Relaxed crystal structures

CuHgO2 (I41/a), relaxed in r2SCAN:
{"group": "I4_1/a", "origin": 2, "cell": {"a": 6.56, "c": 9.593}, "sites": [["Hg", "8d", 0, 0, 0.5], ["Cu", "8c", 0, 0, 0], ["O", "16f", 0.1003, 0.0081, 0.191]]}

PbCu2O4 (I41/a), relaxed in r2SCAN:
{"group": "I4_1/a", "origin": 2, "cell": {"a": 5.579, "c": 9.822}, "sites": [["Pb", "4b", 0, 0.25, 0.625], ["Cu", "8c", 0, 0, 0], ["O", "16f", 0.157, 0.9493, 0.1744]]}

CuHgO2 (P21/c), relaxed in r2SCAN:
{"group": "P2_1/c", "cell": {"a": 5.593, "b": 3.577, "c": 5.534, "beta": 109.5}, "sites": [["Hg", "2a", 0, 0, 0], ["Cu", "2d", 0.5, 0, 0.5], ["O", "4e", 0.3056, 0.3078, 0.2068]]}

CuCdO2 (I41/a), relaxed in r2SCAN:
{"group": "I4_1/a", "origin": 2, "cell": {"a": 6.563, "c": 8.529}, "sites": [["Cd", "8d", 0, 0, 0.5], ["Cu", "8c", 0, 0, 0], ["O", "16f", 0.0475, 0.0108, 0.2272]]}

CeCu2O4 (I41/a), relaxed in r2SCAN+U:
{"group": "I4_1/a", "origin": 2, "cell": {"a": 5.672, "c": 9.891}, "sites": [["Ce", "4b", 0, 0.25, 0.625], ["Cu", "8c", 0, 0, 0], ["O", "16f", 0.1515, 0.9509, 0.1773]]}
